Relaxed structures: Pb(111) on MgO(110) (rock salt structure)

The metal film is strained to fit the substrate, and the learned potential PET-MAD placed it. DFT then relaxed the substrate's upper half and the film's two nearest planes, with the rest of the film rigid.

The strained film alone (28 Pb atoms), relaxed in r2SCAN+rVV10:
28
Lattice="-5.9329 0 0 -2.9665 -12.5857 0 0 0 29.7516" pbc="T T F"
Pb -5.92 -12.059 15.515
Pb -2.95 -10.231 15.506
Pb -5.85 -8.452 15.504
Pb -2.948 -6.67 15.507
Pb -5.888 -4.861 15.529
Pb -2.933 -3.061 15.502
Pb -5.899 -1.264 15.5
Pb -7.966 -12.036 18.214
Pb -4.994 -10.243 18.245
Pb -2.037 -8.441 18.242
Pb -5 -6.644 18.239
Pb -2.039 -4.844 18.222
Pb -5.002 -3.049 18.223
Pb -2.033 -1.255 18.231
Pb -4.148 -11.993 21.181
Pb -7.114 -10.195 21.181
Pb -4.148 -8.397 21.181
Pb -7.114 -6.599 21.181
Pb -4.148 -4.801 21.181
Pb -1.181 -3.003 21.181
Pb -4.148 -1.205 21.181
Pb -6.126 -11.993 24.042
Pb -3.159 -10.195 24.042
Pb -6.126 -8.397 24.042
Pb -3.159 -6.599 24.042
Pb -6.126 -4.801 24.042
Pb -3.159 -3.003 24.042
Pb -6.126 -1.205 24.042

The substrate's slab alone (36 Mg and 36 O atoms), relaxed in r2SCAN+rVV10:
72
Lattice="-5.9329 0 0 -2.9665 -12.5857 0 0 0 29.7516" pbc="T T F"
O -5.936 -10.486 5.5
O -2.969 -10.486 5.5
O -5.936 -6.29 5.5
O -2.969 -6.29 5.5
O -5.936 -2.095 5.5
O -2.969 -2.095 5.5
Mg -5.935 -8.391 5.569
Mg -2.969 -8.391 5.569
Mg -5.935 -4.196 5.569
Mg -2.969 -4.196 5.569
Mg -2.969 0 5.569
Mg -0.003 0 5.569
Mg -7.417 -10.488 6.87
Mg -4.451 -10.488 6.87
O -7.418 -8.39 6.916
O -4.452 -8.39 6.916
Mg -4.451 -6.293 6.87
Mg -1.484 -6.293 6.87
O -4.452 -4.195 6.916
O -1.485 -4.195 6.916
Mg -4.451 -2.098 6.87
Mg -1.484 -2.098 6.87
O -4.452 0 6.916
O -1.485 0 6.916
O -5.933 -10.488 8.44
O -2.966 -10.488 8.44
Mg -5.933 -8.39 8.44
Mg -2.966 -8.39 8.44
O -5.933 -6.293 8.44
O -2.966 -6.293 8.44
Mg -5.933 -4.195 8.44
Mg -2.966 -4.195 8.44
O -5.933 -2.098 8.44
O -2.966 -2.098 8.44
Mg -2.966 0 8.44
Mg 0 0 8.44
Mg -7.417 -10.488 9.871
Mg -4.451 -10.488 9.871
O -7.417 -8.39 9.888
O -4.451 -8.39 9.888
Mg -4.451 -6.293 9.871
Mg -1.484 -6.293 9.871
O -4.451 -4.195 9.888
O -1.484 -4.195 9.888
Mg -4.451 -2.098 9.871
Mg -1.484 -2.098 9.871
O -4.451 0 9.888
O -1.484 0 9.888
O -5.935 -10.488 11.402
O -2.968 -10.488 11.402
O -5.935 -6.293 11.402
O -2.968 -6.293 11.402
O -5.935 -2.098 11.402
O -2.968 -2.098 11.402
Mg -5.935 -8.39 11.456
Mg -2.968 -8.39 11.456
Mg -5.935 -4.195 11.456
Mg -2.968 -4.195 11.456
Mg -2.968 0 11.456
Mg -0.002 0 11.456
Mg -7.418 -10.488 12.739
Mg -4.452 -10.488 12.739
Mg -4.452 -6.293 12.739
Mg -1.485 -6.293 12.739
Mg -4.452 -2.098 12.739
Mg -1.485 -2.098 12.739
O -7.418 -8.39 12.82
O -4.452 -8.39 12.82
O -4.452 -4.195 12.82
O -1.485 -4.195 12.82
O -4.452 0 12.82
O -1.485 0 12.82

The strained film alone (28 Pb atoms), relaxed in r2SCAN+rVV10:
28
Lattice="-5.9329 0 0 -2.9665 -12.5857 0 0 0 29.7516" pbc="T T F"
Pb -6.647 -12.047 15.123
Pb -3.681 -10.249 15.123
Pb -6.647 -8.451 15.123
Pb -3.681 -6.653 15.123
Pb -6.647 -4.855 15.123
Pb -3.681 -3.057 15.123
Pb -0.715 -1.259 15.123
Pb -8.692 -12.035 17.839
Pb -5.726 -10.237 17.839
Pb -2.759 -8.439 17.839
Pb -5.726 -6.641 17.839
Pb -2.759 -4.843 17.839
Pb -5.726 -3.046 17.839
Pb -2.759 -1.248 17.839
Pb -4.789 -12.021 20.787
Pb -7.756 -10.223 20.787
Pb -4.789 -8.425 20.787
Pb -1.823 -6.627 20.787
Pb -4.789 -4.829 20.787
Pb -1.823 -3.031 20.787
Pb -4.789 -1.233 20.787
Pb -6.767 -12.021 23.648
Pb -3.8 -10.223 23.648
Pb -6.767 -8.425 23.648
Pb -3.8 -6.627 23.648
Pb -6.767 -4.829 23.648
Pb -3.8 -3.031 23.648
Pb -0.834 -1.233 23.648
